Relaxed crystal structures

Tl2AgVSe4 (Fddd), relaxed in r2SCAN+rVV10:
{"group": "Fddd", "origin": 2, "cell": {"a": 5.928, "b": 13.397, "c": 22.134}, "sites": [["Tl", "16g", 0.125, 0.125, 0.4441], ["Ag", "8a", 0.125, 0.125, 0.125], ["V", "8b", 0.125, 0.125, 0.625], ["Se", "32h", 0.0793, 0.2719, 0.9371]]}

Tl2CdSnSe4 (I-42m), relaxed in r2SCAN+rVV10:
{"group": "I-42m", "cell": {"a": 8.045, "c": 6.885}, "sites": [["Tl", "4c", 0, 0.5, 0], ["Cd", "2a", 0, 0, 0], ["Sn", "2b", 0, 0, 0.5], ["Se", "8i", 0.1739, 0.1739, 0.2655]]}

Tl2PbCdSe4 (I-42m), relaxed in r2SCAN+rVV10:
{"group": "I-42m", "cell": {"a": 8.03, "c": 6.962}, "sites": [["Tl", "4c", 0, 0.5, 0], ["Cd", "2a", 0, 0, 0], ["Pb", "2b", 0, 0, 0.5], ["Se", "8i", 0.179, 0.179, 0.2543]]}

Tl2AuGaSe4 (I4/mcm), relaxed in r2SCAN+rVV10:
{"group": "I4/mcm", "cell": {"a": 7.853, "c": 13.661}, "sites": [["Tl", "4a", 0, 0, 0.25], ["Tl", "4c", 0, 0, 0], ["Ga", "4b", 0, 0.5, 0.25], ["Au", "4d", 0, 0.5, 0], ["Se", "16l", 0.1593, 0.6593, 0.1296]]}

Tl2AuInSe4 (I4/mcm), relaxed in r2SCAN+rVV10:
{"group": "I4/mcm", "cell": {"a": 7.863, "c": 14.159}, "sites": [["Tl", "4a", 0, 0, 0.25], ["Tl", "4c", 0, 0, 0], ["In", "4b", 0, 0.5, 0.25], ["Au", "4d", 0, 0.5, 0], ["Se", "16l", 0.1655, 0.6655, 0.1215]]}

Tl2PtSnSe4 (I4/mcm), relaxed in r2SCAN+rVV10:
{"group": "I4/mcm", "cell": {"a": 7.848, "c": 14.048}, "sites": [["Tl", "4a", 0, 0, 0.25], ["Tl", "4c", 0, 0, 0], ["Sn", "4b", 0, 0.5, 0.25], ["Pt", "4d", 0, 0.5, 0], ["Se", "16l", 0.162, 0.662, 0.1217]]}

Tl2CdSnSe4 (I-42m), relaxed in r2SCAN:
{"group": "I-42m", "cell": {"a": 8.162, "c": 6.934}, "sites": [["Tl", "4c", 0, 0.5, 0], ["Cd", "2a", 0, 0, 0], ["Sn", "2b", 0, 0, 0.5], ["Se", "8i", 0.1711, 0.1711, 0.2663]]}
